Relaxed structures from a DFT study of a stack of GeO2 on Ge(001)

They can include metastable forms and reference structures, such as a clean host or a free molecule. Learned potentials proposed many of the starting structures, and made any amorphous part.

A periodic cell (Ge124H6O63), relaxed in r2SCAN:
193
Lattice="11.3532 0 0 0 11.3532 0 0.4811 -0.3806 28.5721" pbc="T T T"
O 5.008 4.827 0.11
H 4.357 9.278 0.062
O 5.788 0.569 0.584
O 3.162 2.825 0.823
O 8.576 8.227 0.789
H 11.146 5.423 1.02
Ge 7.212 1.366 1.312
Ge 2.032 7.435 1.283
Ge 9.76 9.472 1.311
Ge 1.97 1.648 1.442
Ge 4.281 4.026 1.514
Ge 10.183 4.355 1.532
Ge 3.865 9.166 1.487
Ge 7.452 7.109 1.661
Ge 8.603 11.187 2.65
Ge 2.944 5.632 2.747
Ge 0.195 8.395 2.655
Ge 3.055 11.176 2.706
Ge 0.181 2.747 2.759
Ge 5.917 2.786 2.831
Ge 5.735 8.352 2.861
Ge 8.744 5.593 3.027
Ge 10.071 1.259 4.09
Ge 1.524 9.876 4.149
Ge 4.491 1.253 4.159
Ge 1.554 4.195 4.195
Ge 7.189 9.857 4.173
Ge 7.261 4.165 4.318
Ge 4.396 6.904 4.278
Ge 10.219 7.044 4.267
Ge 3.023 2.722 5.535
Ge 8.71 2.686 5.603
Ge 2.962 8.419 5.582
Ge 8.68 8.455 5.571
Ge 0.114 11.252 5.591
Ge 5.814 5.542 5.714
Ge 0.203 5.581 5.687
Ge 5.855 11.253 5.662
Ge 1.571 1.33 6.969
Ge 10.104 4.135 7.033
Ge 7.273 7.024 7.012
Ge 4.402 9.818 7.019
Ge 10.069 9.843 7.047
Ge 7.288 1.306 7.062
Ge 4.398 4.098 7.07
Ge 1.609 7.002 7.077
Ge 2.979 -0.095 8.398
Ge 0.184 2.729 8.442
Ge 8.671 5.579 8.412
Ge 5.842 8.415 8.444
Ge 8.68 -0.103 8.498
Ge 5.849 2.709 8.467
Ge 3.012 5.561 8.486
Ge 0.146 8.408 8.452
Ge 7.265 4.175 9.842
Ge 1.59 9.833 9.835
Ge 4.394 1.295 9.85
Ge 10.129 1.318 9.886
Ge 1.579 4.137 9.897
Ge 4.452 6.985 9.884
Ge 10.074 6.976 9.864
Ge 7.24 9.828 9.898
Ge 8.705 2.787 11.248
Ge 0.199 -0.128 11.278
Ge 5.775 -0.118 11.287
Ge 3.018 2.716 11.306
Ge 5.852 5.548 11.299
Ge 11.494 5.564 11.284
Ge 3.02 8.435 11.262
Ge 8.663 8.391 11.3
Ge 7.202 1.394 12.576
Ge 1.588 7.007 12.639
Ge 1.627 1.254 12.722
Ge 4.424 4.152 12.739
Ge 10.103 4.158 12.746
Ge 7.237 6.969 12.73
Ge 10.131 9.808 12.683
Ge 4.383 9.832 12.773
Ge 8.627 -0.037 13.885
Ge 5.853 2.722 14.149
Ge 11.569 2.682 14.086
Ge 2.966 5.601 14.086
Ge 11.584 8.384 14.129
Ge 8.681 5.601 14.165
Ge 5.783 8.365 14.152
Ge 2.993 -0.119 14.279
Ge 7.319 9.858 15.313
Ge 10.064 1.241 15.371
Ge 1.63 4.115 15.492
Ge 7.262 4.166 15.571
Ge 4.273 7.016 15.622
Ge 10.184 6.96 15.569
Ge 4.524 1.262 15.657
Ge 1.558 9.772 15.732
Ge 9.169 8.941 16.576
Ge 10.889 10.762 16.728
Ge 8.95 2.877 16.784
Ge 3.336 3.034 16.92
Ge 11.359 5.26 16.895
Ge 5.64 5.456 16.887
Ge 6.034 11.124 16.9
O 10.109 4.082 17.322
Ge 2.955 8.396 17.288
O 4.492 4.251 17.532
H 6.919 0.617 17.812
H 0.593 5.627 18.237
O 6.383 6.439 18.178
O 8.406 8.824 18.187
O 8.465 2.15 18.333
O 10.799 0.157 18.352
O 2.517 2.468 18.388
Ge 4.711 9.719 18.388
O 2.103 7.429 18.589
O 3.963 11.084 19.241
O 10.686 7.493 19.342
O 6.744 3.902 19.556
O 5.515 8.744 19.647
Ge 9.202 8.393 19.679
O 1.112 9.74 19.683
Ge 8.251 3.018 19.825
Ge 6.361 7.217 19.75
Ge 0.966 8.002 19.807
Ge 11.076 10.789 19.91
Ge 2.609 2.957 20.062
O 9.636 4.008 20.18
O 3.85 4.16 20.295
O 1.126 3.765 20.468
O 7.964 7.455 20.457
O 9.72 9.842 20.526
Ge 5.511 4.404 20.717
Ge 3.975 0.225 20.904
O 5.64 6.132 20.936
O 11.496 0.733 20.962
O 2.861 1.552 21.064
O 8.046 1.908 21.158
O 5.603 0.698 21.33
Ge 10.961 3.896 21.311
O 1.257 7.588 21.481
O 3.507 10.219 21.883
Ge 6.577 1.912 22.112
O 10.891 5.431 22.094
O 5.888 3.525 22.184
O 10.692 2.749 22.593
O 5.695 8.412 22.582
Ge 11.232 1.093 22.651
Ge 0.432 6.734 22.784
O 10.046 -0.012 23.241
Ge 4.426 9.497 23.173
O 3.402 2.826 23.598
O 10.456 7.569 23.615
O 1.28 0.969 23.692
O 6.989 1.523 23.745
O 7.715 6.428 23.711
Ge 6.124 7.181 23.782
O 1.711 6.253 23.884
H 3.922 3.538 23.992
O 4.68 6.145 23.967
O 3.228 8.629 24.102
O 5.025 10.829 24.139
Ge 3.191 6.94 24.549
Ge 6.561 0.096 24.648
Ge 2.101 2.227 24.59
Ge 9.25 6.734 24.61
O 7.924 10.351 24.63
Ge 9.524 -0.279 24.896
O 0.997 3.545 24.882
O 10.053 5.254 25.102
O 6.036 8.241 25.187
O 10.485 9.784 25.554
H 9.504 0.975 25.744
O 2.808 1.512 26.02
Ge 11.245 4.313 25.978
O 8.747 7.636 26.039
O 6.413 0.676 26.294
O 3.09 6.713 26.282
Ge 7.103 8.018 26.539
O 1.706 10.18 26.481
O 10.384 3.01 26.788
O 11.804 7.726 26.905
Ge 11.527 9.445 26.886
Ge 2.657 0.148 27.082
O 0.866 5.104 27.209
O 6.399 6.61 27.288
Ge 1.738 6.632 27.423
O 6.92 9.46 27.513
O 4.197 10.765 27.474
Ge 5.937 10.936 27.559
O 8.123 4.354 27.651
Ge 9.36 3.226 28.209
Ge 6.952 5.41 28.443
O 10.807 9.918 28.415
O 1.777 0.651 28.508
O 8.605 1.652 28.513

A periodic cell (Ge124H6O63), relaxed in HSE06:
193
Lattice="11.3532 0 0 0 11.3532 0 0.4811 -0.3806 28.5721" pbc="T T T"
O 5.003 4.849 0.147
H 4.328 9.303 0.077
O 5.804 0.552 0.576
O 8.578 8.241 0.821
O 3.157 2.831 0.86
H 11.159 5.43 1.035
Ge 7.204 1.356 1.326
Ge 2.027 7.43 1.297
Ge 9.764 9.478 1.334
Ge 1.967 1.653 1.46
Ge 4.276 4.031 1.535
Ge 10.187 4.364 1.542
Ge 3.854 9.17 1.508
Ge 7.452 7.117 1.667
Ge 0.192 8.392 2.67
Ge 3.043 11.179 2.725
Ge 8.599 11.189 2.668
Ge 0.175 2.749 2.769
Ge 5.91 2.78 2.84
Ge 2.938 5.636 2.763
Ge 5.732 8.353 2.87
Ge 8.739 5.595 3.035
Ge 10.067 1.262 4.1
Ge 4.484 1.253 4.172
Ge 1.547 4.197 4.205
Ge 1.517 9.874 4.161
Ge 7.182 9.858 4.184
Ge 7.257 4.163 4.322
Ge 4.392 6.907 4.288
Ge 10.214 7.044 4.278
Ge 3.018 2.725 5.541
Ge 8.706 2.687 5.609
Ge 2.957 8.422 5.589
Ge 8.674 8.456 5.577
Ge 0.107 11.252 5.6
Ge 5.81 5.541 5.718
Ge 0.198 5.582 5.696
Ge 5.85 11.253 5.671
Ge 1.566 1.331 6.972
Ge 10.099 4.136 7.039
Ge 7.269 7.023 7.014
Ge 4.397 9.819 7.025
Ge 7.284 1.308 7.066
Ge 4.393 4.099 7.073
Ge 1.605 7.004 7.082
Ge 10.062 9.844 7.053
Ge 2.973 -0.092 8.4
Ge 0.179 2.729 8.443
Ge 8.667 5.581 8.414
Ge 5.839 8.415 8.444
Ge 8.675 -0.102 8.501
Ge 5.845 2.71 8.469
Ge 3.007 5.562 8.488
Ge 11.494 8.409 8.453
Ge 7.26 4.177 9.841
Ge 1.585 9.835 9.833
Ge 4.389 1.297 9.85
Ge 10.124 1.319 9.885
Ge 1.575 4.138 9.896
Ge 4.448 6.986 9.882
Ge 10.069 6.978 9.864
Ge 7.235 9.828 9.898
Ge 8.701 2.79 11.244
Ge 0.193 -0.127 11.275
Ge 5.77 -0.118 11.283
Ge 3.013 2.717 11.305
Ge 5.846 5.55 11.295
Ge 11.49 5.565 11.28
Ge 3.017 8.437 11.256
Ge 8.659 8.394 11.3
Ge 7.198 1.395 12.567
Ge 1.586 7.008 12.63
Ge 1.622 1.253 12.716
Ge 4.419 4.154 12.734
Ge 10.1 4.16 12.74
Ge 7.231 6.972 12.722
Ge 10.127 9.811 12.681
Ge 4.378 9.833 12.767
Ge 8.622 -0.032 13.88
Ge 5.848 2.72 14.135
Ge 11.566 2.684 14.077
Ge 2.961 5.605 14.08
Ge 5.778 8.367 14.143
Ge 11.584 8.387 14.116
Ge 8.675 5.602 14.151
Ge 2.986 -0.12 14.269
Ge 7.311 9.863 15.303
Ge 10.058 1.25 15.365
Ge 1.623 4.117 15.483
Ge 10.18 6.965 15.545
Ge 4.516 1.263 15.641
Ge 7.256 4.165 15.552
Ge 4.27 7.021 15.613
Ge 1.553 9.771 15.72
Ge 9.17 8.947 16.552
Ge 10.889 10.768 16.714
Ge 8.941 2.885 16.776
Ge 6.022 -0.224 16.892
Ge 3.332 3.032 16.903
Ge 11.346 5.265 16.876
Ge 5.638 5.454 16.867
O 10.09 4.101 17.294
Ge 2.949 8.397 17.275
O 4.494 4.244 17.491
H 6.91 0.627 17.797
H 0.589 5.641 18.212
O 6.389 6.415 18.16
O 8.425 8.813 18.162
O 10.819 0.138 18.344
O 8.456 2.163 18.32
O 2.535 2.463 18.375
Ge 4.703 9.721 18.38
O 2.096 7.425 18.564
O 10.684 7.485 19.332
O 3.973 11.068 19.261
O 6.756 3.906 19.563
O 5.521 8.723 19.6
Ge 6.366 7.205 19.72
Ge 9.205 8.386 19.656
O 1.108 9.712 19.67
Ge 8.253 3.016 19.818
Ge 0.964 7.981 19.788
Ge 11.09 10.772 19.899
Ge 2.621 2.952 20.044
O 9.648 3.984 20.178
O 3.862 4.149 20.267
O 1.131 3.738 20.45
O 7.963 7.453 20.422
O 9.726 9.832 20.493
Ge 5.513 4.405 20.704
Ge 3.989 0.223 20.914
O 5.639 6.13 20.903
O 11.54 0.683 20.97
O 2.895 1.563 21.054
O 8.037 1.913 21.148
O 5.607 0.704 21.343
Ge 10.975 3.873 21.299
O 1.237 7.562 21.459
O 3.527 10.231 21.906
Ge 6.579 1.921 22.109
O 10.921 5.391 22.105
O 5.887 3.527 22.165
Ge 11.279 1.071 22.647
O 10.711 2.71 22.56
O 5.686 8.399 22.589
Ge 0.432 6.719 22.773
Ge 4.439 9.496 23.188
O 10.123 -0.046 23.26
O 3.411 2.88 23.643
O 10.449 7.532 23.605
O 1.326 0.998 23.682
O 6.98 1.543 23.743
O 7.705 6.414 23.705
Ge 6.119 7.166 23.776
O 1.718 6.272 23.868
H 3.928 3.585 24.045
O 4.674 6.144 23.973
O 3.251 8.627 24.12
O 5.06 10.817 24.144
Ge 6.578 0.116 24.649
Ge 2.112 2.251 24.607
Ge 9.238 6.713 24.6
Ge 3.191 6.941 24.552
O 7.944 10.387 24.612
Ge 9.549 -0.279 24.896
O 0.978 3.534 24.907
O 10.039 5.247 25.119
O 6.043 8.22 25.178
O 10.456 9.784 25.616
H 9.537 0.994 25.718
O 2.804 1.534 26.038
Ge 11.23 4.311 25.992
O 8.729 7.618 26.018
O 6.425 0.669 26.297
O 3.073 6.699 26.279
Ge 7.097 8.006 26.532
O 1.684 10.23 26.479
O 10.371 3.019 26.81
O 0.484 7.757 26.95
Ge 11.535 9.464 26.916
Ge 2.662 0.167 27.09
O 0.843 5.122 27.21
O 6.407 6.605 27.294
Ge 1.74 6.627 27.434
O 6.895 9.448 27.492
O 4.2 10.78 27.462
Ge 5.938 10.931 27.555
O 8.105 4.335 27.692
Ge 9.355 3.223 28.231
O 1.797 0.658 28.522
Ge 6.946 5.414 28.454
O 10.838 9.921 28.455
O 8.622 1.653 28.559
